Relaxed crystal structures

MgSn(BO3)2 (R-3c), relaxed in r2SCAN:
{"group": "R-3c", "cell": {"a": 4.692, "c": 30.971}, "sites": [["Mg", "6a", 0, 0, 0.25], ["Sn", "6b", 0, 0, 0], ["B", "12c", 0, 0, 0.3724], ["O", "36f", 0.0407, 0.6674, 0.0396]]}
